Relaxed surfaces of Fe2Cr4O15 (C2)

Miller indices refer to the conventional cell with roughly a = 13.5 Å, b = 5.2 Å, c = 8.8 Å, beta = 90.2°. A slab's termination, or an adsorbate's site, needn't be the most stable one. Unless it was free, the lattice is the bulk crystal's, which may come from another functional.

A (201) slab (16 Cr, 8 Fe and 60 O atoms), relaxed in r2SCAN+rVV10+U with the first 40 atoms held:
84
Lattice="10.6911 0 0 -2.6728 11.5941 0 0 0 25.9491" pbc="T T F"
O -1.145 9.267 10.829
O 4.2 9.267 10.829
O 1.601 9.723 10.769
O 6.946 9.723 10.769
Fe 0.014 10.932 11.101
Fe 5.359 10.932 11.101
Cr 2.748 8.683 11.23
Cr 8.093 8.683 11.23
O 1.019 0.256 11.401
O 6.365 0.256 11.401
O 0.129 2.819 11.582
O 5.475 2.819 11.582
O 3.755 0.73 11.865
O 9.101 0.73 11.865
Cr -0.042 1.264 12.171
Cr 5.304 1.264 12.171
O 0.239 5.936 12.234
O 5.585 5.936 12.234
O 2.665 8.498 12.821
O 8.01 8.498 12.821
O -0.008 10.262 13.128
O 5.337 10.262 13.128
O 0.239 1.23 13.716
O 5.585 1.23 13.716
Cr -0.042 5.903 13.778
Cr 5.304 5.903 13.778
O 3.755 6.436 14.084
O 9.101 6.436 14.084
O 0.129 4.348 14.367
O 5.475 4.348 14.367
O 1.019 6.91 14.548
O 6.365 6.91 14.548
Cr 0.075 10.078 14.719
Cr 5.421 10.078 14.719
Fe 2.687 7.828 14.848
Fe 8.032 7.828 14.848
O 1.527 9.493 15.12
O 6.873 9.493 15.12
O -1.072 9.038 15.18
O 4.273 9.038 15.18
O 2.933 1.351 7.066
O 8.278 1.351 7.066
O 2.549 6.06 8.012
O 7.894 6.06 8.012
Cr 2.662 1.508 8.593
Cr 8.007 1.508 8.593
O 1.161 2.23 8.813
O 6.507 2.231 8.812
O 3.816 2.484 9.277
O 9.162 2.484 9.276
O 0.05 11.586 9.307
O 5.395 11.586 9.307
Cr 2.784 5.697 9.508
Cr 8.13 5.697 9.508
O -1.047 5.074 9.683
O 4.298 5.074 9.682
Fe 0.062 3.427 9.802
Fe 5.408 3.427 9.802
O 1.662 4.618 9.988
O 7.008 4.618 9.988
O 2.563 7.151 10.477
O 7.908 7.151 10.477
O 2.562 0.016 15.472
O 7.908 0.016 15.472
O 1.659 2.548 15.962
O 7.005 2.548 15.962
Fe 0.061 3.74 16.147
Fe 5.406 3.74 16.147
O 4.296 2.093 16.266
O 9.641 2.093 16.266
Cr 2.782 1.47 16.441
Cr 8.128 1.47 16.441
O 2.723 7.176 16.643
O 8.069 7.176 16.643
O 3.814 4.682 16.677
O 9.16 4.682 16.677
O 1.159 4.939 17.133
O 6.504 4.938 17.133
Cr 2.659 5.66 17.357
Cr 8.005 5.66 17.357
O 2.548 1.106 17.937
O 7.894 1.106 17.937
O 2.926 5.816 18.884
O 8.271 5.816 18.884

A (201) slab (24 Cr, 12 Fe and 90 O atoms), relaxed in r2SCAN+rVV10+U with the first 54 atoms held:
126
Lattice="10.6911 0 0 -2.6728 11.5941 0 0 0 31.0427" pbc="T T F"
Cr -0.042 1.264 12.171
Cr 5.304 1.264 12.171
O 0.239 5.936 12.234
O 5.585 5.936 12.234
O 2.665 8.498 12.821
O 8.01 8.498 12.821
O -0.008 10.262 13.128
O 5.337 10.262 13.128
O 0.239 1.23 13.716
O 5.585 1.23 13.716
Cr -0.042 5.903 13.778
Cr 5.304 5.903 13.778
O 3.755 6.436 14.084
O 9.101 6.436 14.084
O 0.129 4.348 14.367
O 5.475 4.348 14.367
O 1.019 6.91 14.548
O 6.365 6.91 14.548
Cr 0.075 10.078 14.719
Cr 5.421 10.078 14.719
Fe 2.687 7.828 14.848
Fe 8.032 7.828 14.848
O 1.527 9.493 15.12
O 6.873 9.493 15.12
O -1.072 9.038 15.18
O 4.273 9.038 15.18
O 2.496 0 15.521
O 7.842 0 15.521
O 4.2 2.101 15.922
O 9.546 2.101 15.922
O 1.601 2.557 15.863
O 6.946 2.557 15.863
Fe 0.014 3.766 16.195
Fe 5.359 3.766 16.195
Cr 2.748 1.516 16.324
Cr 8.093 1.516 16.324
O 3.692 4.684 16.494
O 9.037 4.684 16.494
O 2.802 7.247 16.675
O 8.148 7.247 16.675
O 1.083 5.158 16.959
O 6.428 5.158 16.959
Cr 2.631 5.692 17.265
Cr 7.976 5.692 17.265
O 2.912 10.364 17.327
O 8.257 10.364 17.327
O 2.665 1.332 17.915
O 8.01 1.332 17.915
O -0.008 3.096 18.221
O 5.337 3.096 18.221
O 2.912 5.658 18.809
O 8.257 5.658 18.809
Cr 2.631 10.33 18.871
Cr 7.976 10.33 18.871
O 2.96 1.349 7.068
O 8.305 1.349 7.068
O 2.538 6.058 8.029
O 7.884 6.058 8.029
Cr 2.685 1.496 8.595
Cr 8.03 1.496 8.595
O 1.187 2.221 8.816
O 6.532 2.222 8.816
O 3.842 2.457 9.291
O 9.188 2.457 9.29
O 0.061 11.568 9.3
O 5.407 11.568 9.3
Cr 2.816 5.668 9.511
Cr 8.162 5.668 9.511
O -1.006 5.052 9.636
O 4.34 5.052 9.636
Fe 0.089 3.411 9.815
Fe 5.434 3.411 9.815
O 1.708 4.583 10.006
O 7.054 4.583 10.006
O 2.626 7.099 10.516
O 7.971 7.099 10.516
O 1.559 9.637 10.733
O 6.905 9.637 10.733
O -1.158 9.283 10.806
O 4.188 9.283 10.806
Fe 0.018 10.921 11.088
Fe 5.363 10.921 11.088
Cr 2.754 8.652 11.227
Cr 8.099 8.652 11.227
O 1.021 0.27 11.401
O 6.366 0.27 11.401
O 0.129 2.837 11.604
O 5.475 2.837 11.604
O 3.764 0.721 11.855
O 9.109 0.721 11.855
O 1.09 10.872 19.187
O 6.436 10.872 19.187
O 2.807 8.758 19.439
O 8.152 8.758 19.439
O -1.654 11.328 19.64
O 3.691 11.328 19.64
Cr 0.081 2.941 19.816
Cr 5.426 2.941 19.816
Fe 2.689 0.672 19.955
Fe 8.035 0.672 19.955
O 1.515 2.312 20.236
O 6.86 2.312 20.236
O 4.232 1.954 20.31
O 9.578 1.954 20.31
O -0.048 4.493 20.529
O 5.297 4.493 20.529
O -0.963 7.01 21.034
O 4.382 7.01 21.034
Fe 2.763 8.181 21.227
Fe 8.108 8.181 21.227
O 1.668 6.54 21.404
O 7.013 6.54 21.404
Cr 0.144 5.926 21.531
Cr 5.49 5.926 21.531
O 2.734 0.024 21.743
O 8.08 0.024 21.743
O 1.169 9.134 21.753
O 6.514 9.134 21.753
O -1.487 9.372 22.226
O 3.858 9.372 22.226
Cr 0.011 10.096 22.448
Cr 5.357 10.096 22.448
O -0.133 5.539 23.014
O 5.212 5.539 23.014
O 0.285 10.243 23.975
O 5.631 10.243 23.975
